Relaxed surfaces of ZnBeSe2 (Pm)

Miller indices refer to the conventional cell with roughly a = 39.9 Å, b = 3.8 Å, c = 6.3 Å, beta = 90.0°. A slab's termination, or an adsorbate's site, needn't be the most stable one. Unless it was free, the lattice is the bulk crystal's, which may come from another functional.

A (100) slab (12 Be, 24 Se and 12 Zn atoms), relaxed in r2SCAN with the first 36 atoms held:
48
Lattice="3.8047 0 0 0 6.2796 0 0 0 51.6349" pbc="T T F"
Se 0 2.264 11.393
Be 0 6.251 11.531
Zn 0 3.141 13.677
Se 0 5.6 13.676
Be 1.902 6.269 14.744
Se 1.902 2.238 14.893
Se 1.902 5.379 16.789
Be 1.902 3.128 16.934
Se 0 2.459 17.996
Zn 0 6.279 18.012
Be 0 3.106 20.136
Se 0 5.399 20.302
Se 1.902 2.259 21.083
Be 1.902 6.246 21.253
Zn 1.902 3.14 23.369
Se 1.902 5.599 23.396
Be 0 6.269 24.461
Se 0 2.24 24.585
Se 0 5.379 26.509
Be 0 3.132 26.626
Zn 1.902 0.014 27.716
Se 1.902 2.456 27.672
Zn 1.902 3.154 30.019
Se 1.902 5.596 30.061
Be 0 6.272 31.105
Se 0 2.239 31.228
Se 0 5.38 33.144
Be 0 3.13 33.278
Se 1.902 2.461 34.347
Zn 1.902 0.002 34.357
Be 1.902 3.111 36.494
Se 1.902 5.403 36.639
Se 0 2.261 37.454
Be 0 6.256 37.58
Zn 0 3.139 39.745
Se 0 5.562 39.689
Se 0 5.73 6.758
Zn 0 3.58 7.571
Zn 1.902 6.21 8.166
Se 1.902 2.417 8.36
Be 1.902 3.128 10.478
Se 1.902 5.418 10.545
Zn 1.902 0.068 40.926
Se 1.902 2.463 41.095
Se 1.902 5.555 43.245
Zn 1.902 3.109 43.513
Zn 0 0.451 44.011
Se 0 2.575 44.89

A (010) slab (36 Be, 72 Se and 36 Zn atoms), relaxed in r2SCAN with the first 48 atoms held:
144
Lattice="6.2796 0 0 0 39.9252 0 0 0 23.4518" pbc="T T F"
Zn 0.032 0.593 10.775
Se 2.43 0.687 10.775
Se 5.571 2.917 10.775
Zn 3.171 3.008 10.775
Se 2.264 7.34 10.775
Be 6.251 7.479 10.775
Zn 3.141 9.625 10.775
Se 5.6 9.623 10.775
Se 2.459 13.943 10.775
Zn 6.279 13.959 10.775
Be 3.106 16.083 10.775
Se 5.399 16.249 10.775
Be 6.269 20.409 10.775
Se 2.24 20.533 10.775
Se 5.379 22.457 10.775
Be 3.132 22.573 10.775
Be 6.272 27.053 10.775
Se 2.239 27.175 10.775
Se 5.38 29.091 10.775
Be 3.13 29.225 10.775
Se 2.261 33.402 10.775
Be 6.256 33.527 10.775
Se 5.562 35.636 10.775
Zn 3.139 35.692 10.775
Zn 0 4.229 12.677
Se 2.423 4.288 12.677
Be 3.117 6.397 12.677
Se 5.402 6.519 12.677
Be 6.269 10.692 12.677
Se 2.238 10.84 12.677
Se 5.379 12.737 12.677
Be 3.128 12.881 12.677
Se 2.259 17.03 12.677
Be 6.246 17.2 12.677
Zn 3.14 19.316 12.677
Se 5.599 19.344 12.677
Se 2.456 23.619 12.677
Zn 0.014 23.663 12.677
Zn 3.154 25.966 12.677
Se 5.596 26.009 12.677
Zn 0.002 30.304 12.677
Se 2.461 30.295 12.677
Be 3.111 32.441 12.677
Se 5.403 32.586 12.677
Zn 0.031 36.915 12.677
Se 2.431 37.005 12.677
Se 5.569 39.236 12.677
Zn 3.172 39.33 12.677
Se 2.491 0.526 6.622
Se 5.637 3.074 6.629
Se 5.646 35.671 6.702
Se 2.223 20.514 6.805
Se 5.361 22.492 6.815
Se 2.219 27.152 6.821
Se 5.359 29.126 6.81
Se 2.235 7.254 7.03
Se 5.666 9.615 6.977
Se 2.527 13.94 6.962
Se 5.376 16.326 7.033
Se 2.228 33.356 7.046
Zn 3.41 2.615 7.244
Zn 0.266 0.977 7.256
Zn 3.376 9.279 7.428
Zn 0.24 14.296 7.425
Zn 3.397 35.39 7.352
Be 0.184 20.766 7.453
Be 3.319 22.236 7.453
Be 0.177 27.403 7.457
Be 3.319 28.88 7.459
Be 0.195 33.869 7.513
Be 0.217 7.743 7.584
Be 3.361 15.806 7.57
Zn 6.261 4.112 8.728
Zn 0.008 36.871 8.723
Zn 3.148 39.422 8.716
Se 2.434 4.197 8.784
Be 6.272 10.656 8.849
Se 2.25 10.858 8.839
Se 5.391 12.718 8.838
Be 3.132 12.914 8.847
Zn 3.104 19.397 8.773
Zn 6.251 23.616 8.774
Zn 3.11 26.017 8.774
Zn 6.238 30.253 8.773
Se 2.439 37.034 8.815
Se 5.583 39.281 8.762
Be 3.079 6.361 8.871
Se 2.25 17.094 8.944
Be 6.213 17.201 8.886
Se 5.585 19.37 8.909
Se 2.44 23.632 8.898
Se 5.579 26.001 8.897
Se 2.444 30.282 8.911
Be 3.075 32.459 8.883
Se 5.391 32.569 8.917
Se 5.395 6.432 8.95
Se 2.252 7.355 14.534
Se 5.585 9.635 14.54
Se 2.445 13.915 14.543
Se 5.39 16.187 14.508
Se 2.254 33.488 14.502
Se 5.579 2.887 14.637
Be 6.216 7.461 14.569
Be 3.072 16.081 14.568
Be 6.272 20.377 14.604
Se 2.253 20.542 14.607
Se 5.394 22.446 14.616
Be 3.132 22.6 14.611
Be 6.272 27.028 14.611
Se 2.253 27.187 14.616
Se 5.39 29.082 14.606
Be 3.132 29.258 14.603
Be 6.217 33.563 14.582
Zn 0.009 0.5 14.736
Se 2.443 0.642 14.69
Zn 3.148 3.052 14.728
Zn 3.1 9.671 14.674
Zn 6.244 13.882 14.675
Se 5.573 35.727 14.667
Zn 3.12 35.809 14.723
Be 3.336 6.054 15.938
Be 0.222 17.477 15.881
Be 3.357 32.176 15.868
Be 0.181 11.033 15.995
Be 3.322 12.517 15.996
Zn 3.381 18.977 16.032
Zn 0.269 23.991 16.044
Zn 3.409 25.64 16.041
Zn 0.236 30.65 16.027
Zn 0.257 4.532 16.1
Zn 0.27 37.308 16.209
Zn 3.406 38.945 16.195
Se 5.369 6.565 16.406
Se 2.234 16.95 16.424
Se 5.372 32.674 16.426
Se 5.667 19.346 16.487
Se 2.52 23.515 16.534
Se 5.659 26.114 16.535
Se 2.525 30.303 16.474
Se 2.222 10.795 16.639
Se 5.364 12.757 16.638
Se 2.507 4.252 16.749
Se 2.497 36.848 16.822
Se 5.631 39.397 16.83

A (110) slab (36 Be, 72 Se and 36 Zn atoms), relaxed in r2SCAN with the first 52 atoms held:
144
Lattice="6.2796 0 0 0 40.1061 0 0 0 25.1878" pbc="T T F"
Zn 3.14 19.048 10.64
Se 5.599 19.076 10.643
Zn 0.032 0.229 10.758
Se 2.43 0.323 10.767
Se 5.571 2.543 10.978
Zn 3.171 2.634 10.987
Se 2.456 23.332 11.048
Zn 0.014 23.376 11.052
Zn 3.154 25.669 11.271
Se 5.596 25.711 11.275
Se 2.264 6.946 11.398
Be 6.251 7.084 11.411
Zn 3.141 9.22 11.614
Se 5.6 9.219 11.614
Zn 0.002 29.987 11.682
Se 2.461 29.978 11.682
Be 3.111 32.114 11.885
Se 5.403 32.259 11.899
Se 2.459 13.519 12.024
Zn 6.279 13.535 12.026
Be 3.106 15.65 12.227
Se 5.399 15.815 12.243
Zn 0.031 36.568 12.31
Se 2.431 36.657 12.318
Se 5.569 38.879 12.53
Zn 3.172 38.972 12.539
Be 6.269 19.956 12.637
Se 2.24 20.079 12.649
Se 5.379 21.994 12.832
Be 3.132 22.111 12.843
Zn 0 3.669 12.996
Se 2.423 3.727 13.002
Be 3.117 5.827 13.202
Se 5.402 5.948 13.214
Be 6.272 26.57 13.268
Se 2.239 26.692 13.279
Se 5.38 28.599 13.461
Be 3.13 28.732 13.474
Be 6.269 10.102 13.609
Se 2.238 10.25 13.624
Se 5.379 12.138 13.803
Be 3.128 12.281 13.817
Se 2.261 32.89 13.87
Be 6.256 33.015 13.882
Se 5.562 35.114 14.082
Zn 3.139 35.17 14.087
Se 2.259 16.412 14.211
Be 6.246 16.581 14.227
Zn 3.14 18.687 14.428
Se 5.599 18.715 14.43
Zn 0.032 39.974 14.545
Se 2.43 40.068 14.554
Se 2.51 0.574 6.621
Se 5.638 3.147 6.857
Se 2.539 23.544 7.224
Zn 0.304 1.021 7.272
Zn 3.424 2.589 7.439
Se 5.662 26.152 7.455
Se 2.236 7.215 7.66
Se 5.666 9.572 7.831
Zn 0.303 24.007 7.751
Zn 3.415 25.617 7.914
Se 2.528 30.357 7.912
Zn 3.377 9.194 8.248
Se 2.532 13.858 8.217
Se 5.376 32.706 8.179
Se 2.536 36.996 8.169
Be 0.218 7.652 8.259
Zn 0.238 30.653 8.385
Se 5.382 16.226 8.516
Zn 3.058 39.343 8.595
Se 5.54 39.398 8.613
Zn 0.246 14.17 8.713
Se 2.297 20.316 8.741
Be 3.356 32.168 8.691
Zn 0.326 37.252 8.827
Be 3.37 15.654 9.002
Se 5.394 22.309 8.984
Be 3.071 22.365 9.038
Zn 6.263 3.938 9.06
Se 2.436 4.011 9.124
Be 0.289 20.528 9.338
Be 3.079 6.155 9.412
Be -0.001 26.904 9.445
Se 2.26 27.062 9.449
Se 5.394 6.222 9.498
Se 5.394 28.949 9.643
Be 3.136 29.127 9.665
Be 6.272 10.427 9.796
Se 2.25 10.628 9.805
Se 5.392 12.478 9.983
Be 3.133 12.672 10.007
Be 6.227 33.417 10.095
Zn 3.12 35.726 10.14
Se 2.262 33.362 10.167
Se 5.572 35.588 10.208
Be 6.217 16.922 10.446
Se 2.25 16.784 10.501
Se 5.574 2.191 14.833
Se 2.452 22.999 14.806
Zn 3.144 2.326 14.917
Zn 6.264 22.935 14.936
Se 5.59 25.339 15.032
Se 2.253 6.604 15.143
Be 6.216 6.71 15.185
Zn 3.126 25.362 15.16
Se 5.585 8.876 15.363
Se 2.448 29.609 15.429
Zn 3.1 8.898 15.5
Zn 6.243 29.569 15.564
Se 5.397 31.889 15.642
Be 3.081 31.773 15.662
Se 2.447 13.138 15.775
Zn 6.246 13.089 15.9
Zn 3.476 38.405 15.934
Be 3.077 15.292 16.003
Se 5.393 15.401 15.954
Be 3.402 21.551 16.125
Se 2.405 36.276 16.173
Zn 6.205 36.291 16.214
Be 3.341 5.181 16.421
Be 6.201 19.661 16.447
Zn 0.272 3.669 16.455
Se 2.237 19.774 16.502
Se 5.695 38.648 16.548
Be 0.183 26.603 16.597
Be 3.325 28.075 16.742
Se 5.398 21.7 16.801
Se 5.371 5.656 16.939
Be 0.183 10.129 16.945
Se 2.519 3.306 17.058
Be 3.324 11.607 17.087
Be 0.211 33.075 17.144
Se 2.225 26.295 17.211
Be 0.225 16.577 17.428
Se 5.365 28.256 17.409
Zn 3.44 34.52 17.464
Se 2.224 9.831 17.563
Se 2.235 32.492 17.575
Se 5.365 11.784 17.749
Zn 3.402 18.049 17.719
Se 2.238 16.005 17.923
Se 5.677 34.803 18.105
Se 5.678 18.38 18.206

A (210) slab (36 Be, 72 Se and 36 Zn atoms), relaxed in r2SCAN with the first 48 atoms held:
144
Lattice="6.2796 0 0 0 40.6439 0 0 0 24.4382" pbc="T T F"
Se 2.456 22.133 10.745
Se 2.261 32.099 10.707
Be 6.256 32.222 10.731
Se 2.459 12.272 10.802
Zn 6.279 12.288 10.805
Zn 0.014 22.176 10.753
Zn 0 2.374 10.852
Se 2.423 2.432 10.863
Zn 3.139 34.349 11.136
Se 5.562 34.294 11.126
Be 3.106 14.374 11.203
Se 5.399 14.537 11.234
Zn 3.154 24.439 11.184
Se 5.596 24.48 11.192
Be 3.117 4.503 11.258
Se 5.402 4.623 11.281
Be 6.269 18.623 12.012
Se 2.24 18.745 12.036
Zn 0.002 28.7 11.996
Se 2.461 28.69 11.995
Zn 0.032 39.089 12.04
Be 6.269 8.722 12.062
Se 2.238 8.868 12.09
Se 2.43 39.182 12.057
Se 5.379 10.731 12.445
Se 5.379 20.635 12.396
Be 3.132 20.75 12.418
Be 3.111 30.799 12.396
Se 5.403 30.942 12.424
Se 5.571 0.729 12.475
Zn 3.171 0.818 12.492
Be 3.128 10.872 12.472
Se 2.259 14.948 13.249
Zn 0.031 35.194 13.234
Se 2.264 5.073 13.303
Be 6.251 5.21 13.329
Be 6.246 15.115 13.28
Be 6.272 25.15 13.256
Se 2.239 25.27 13.279
Se 2.431 35.282 13.251
Se 5.38 27.152 13.638
Zn 3.141 7.317 13.731
Se 5.6 7.316 13.731
Zn 3.14 17.193 13.676
Se 5.599 17.221 13.682
Be 3.13 27.284 13.663
Se 5.569 37.474 13.669
Zn 3.172 37.566 13.686
Se 2.539 3.183 6.857
Se 2.533 22.732 6.949
Se 2.543 12.953 7.07
Se 2.248 32.751 7.05
Se 5.652 35.089 7.134
Se 5.66 25.287 7.433
Zn 0.303 3.378 7.536
Zn 0.294 23.12 7.525
Se 5.381 5.405 7.626
Zn 0.267 13.231 7.593
Se 5.384 15.286 7.58
Be 0.226 33.181 7.591
Zn 3.401 34.696 7.737
Zn 3.409 24.727 7.836
Se 2.544 39.899 7.947
Be 3.354 4.793 8
Be 3.369 14.674 8.02
Se 2.264 19.392 8.107
Se 2.263 9.523 8.166
Se 2.561 29.347 8.211
Zn 3.069 1.541 8.605
Se 5.378 11.398 8.643
Se 5.381 21.313 8.592
Be 3.061 21.39 8.642
Se 5.546 1.512 8.658
Be 3.061 11.519 8.707
Zn 0.293 29.56 8.688
Be 3.034 31.45 8.674
Se 5.388 31.649 8.715
Zn 0.338 40.014 8.657
Be 0.27 19.502 8.795
Be 0.266 9.593 8.852
Zn 0.033 35.873 9.341
Be 0 25.84 9.485
Se 2.258 26.001 9.513
Se 2.456 36.066 9.467
Se 2.265 5.799 9.624
Be 6.231 5.902 9.605
Se 2.261 15.703 9.599
Be 6.228 15.812 9.557
Se 5.585 38.222 9.84
Zn 3.159 38.466 9.793
Zn 3.115 8.118 9.912
Zn 3.119 18.01 9.863
Se 5.393 27.865 9.872
Be 3.132 28.05 9.901
Se 5.598 8.026 10.041
Se 5.599 17.937 9.987
Se 2.259 31.447 14.398
Se 2.459 11.558 14.497
Se 2.455 21.459 14.457
Be 6.224 31.493 14.478
Zn 6.257 11.463 14.622
Zn 6.267 21.379 14.578
Zn 6.265 1.455 14.729
Se 2.436 1.608 14.677
Se 5.406 3.812 14.924
Be 3.09 13.678 14.928
Se 5.403 13.779 14.885
Se 5.597 23.766 14.902
Be 3.093 3.755 14.992
Zn 3.135 23.777 15.029
Se 5.581 33.62 14.953
Zn 3.128 33.702 15.025
Be 3.391 29.964 15.531
Be 3.405 19.89 15.63
Be 3.407 9.994 15.687
Se 2.423 28.012 15.704
Be 6.201 8.063 15.824
Be 6.203 17.975 15.776
Se 2.239 18.086 15.839
Zn 6.17 28.028 15.813
Se 2.236 8.195 15.896
Se 2.402 38.304 15.905
Zn 6.201 38.355 15.93
Zn 3.466 40.46 15.892
Se 5.393 30.286 16.13
Se 5.401 19.974 16.317
Se 5.405 10.061 16.37
Be 0.221 4.88 16.494
Be 0.229 14.814 16.462
Se 5.678 0.008 16.572
Be 0.192 24.909 16.558
Be 3.355 26.358 16.843
Zn 0.279 34.892 16.757
Zn 3.398 6.357 16.935
Se 2.244 14.203 16.905
Zn 3.407 16.256 16.892
Se 2.242 4.304 16.959
Se 2.235 24.555 17.144
Zn 3.442 36.447 17.073
Se 2.497 34.293 17.289
Se 5.68 6.609 17.439
Se 5.683 16.537 17.41
Se 5.384 26.48 17.522
Se 5.651 36.827 17.759
